Relaxed structures: Fm-3m YSb(100) on Pm-3m NbO(100)

1 cell of YSb(100) on 1 of NbO(100), with [01-1] along [010]; the film is strained by −3.9% and −3.9% in the plane and +0.7% along its normal. The learned potential PET-MAD placed the film on the substrate, for up to three pairs of terminations. DFT then relaxed up to 6 Å on each side of the interface, with the rest of the substrate held and the rest of the film rigid, and the same atoms of each slab alone.

The interface (9 Nb, 9 O, 4 Sb and 4 Y atoms), relaxed in r2SCAN+rVV10:
26
Lattice="4.2084 0 0 0 4.2084 0 0 0 35.84" pbc="T T F"
O 2.096 0.006 6.726
O 4.202 2.11 6.727
Nb 2.103 2.116 6.856
Nb 4.204 2.11 8.748
Nb 2.101 4.202 8.749
O 4.204 0.006 8.917
O 2.093 0.007 10.942
O 4.203 2.107 10.942
Nb 2.101 2.11 11.014
Nb 2.097 0.017 13.034
Nb 4.204 2.094 13.032
O 4.202 4.202 13.086
O 2.099 0.017 15.133
O 4.201 2.093 15.143
Nb 2.1 2.095 15.18
Nb 0.003 2.203 17.224
Nb 2.092 4.084 17.234
O 4.196 0.119 17.277
Sb 2.095 2.149 19.426
Y 4.197 0.055 19.855
Y 2.093 2.153 22.778
Sb 4.197 0.049 22.866
Sb 2.093 2.15 25.875
Y 4.198 0.045 25.973
Y 2.091 2.152 28.883
Sb 4.196 0.047 29.197

The strained slab of Fm-3m YSb(100) alone (4 Sb and 4 Y atoms), relaxed in r2SCAN+rVV10:
8
Lattice="4.2084 0 0 0 4.2084 0 0 0 23.04" pbc="T T F"
Sb 2.107 2.112 6.679
Y 0.003 0.007 6.953
Y 2.107 2.112 9.886
Sb 0.003 0.007 10
Sb 2.108 2.111 13.022
Y 0.005 0.006 13.12
Y 2.106 2.113 16.03
Sb 0.002 0.009 16.344

The interface (9 Nb, 9 O, 4 Sb and 4 Y atoms), relaxed in r2SCAN+rVV10:
26
Lattice="4.2084 0 0 0 4.2084 0 0 0 38.4" pbc="T T F"
O 4.2 0.013 7.6
Nb 4.202 2.119 8.161
Nb 2.091 4.194 8.161
Nb 2.103 2.11 10.05
O 2.093 0.004 10.213
O 4.205 2.092 10.213
O 4.205 0.001 12.311
Nb 0 2.104 12.339
Nb 2.103 4.193 12.339
O 2.086 0.004 14.438
Nb 2.093 2.109 14.38
O 4.197 2.105 14.438
O 4.19 0.004 16.481
Nb 4.2 2.108 16.557
Nb 2.086 4.202 16.557
Nb 2.079 2.113 18.549
O 2.101 0.008 18.666
O 4.184 2.094 18.666
Y 4.141 0.039 20.372
Sb 2.04 2.141 21.406
Sb 4.11 0.055 24.365
Y 2.005 2.16 24.454
Sb 1.994 2.166 27.513
Y 4.1 0.062 27.611
Y 1.992 2.169 30.521
Sb 4.097 0.064 30.835
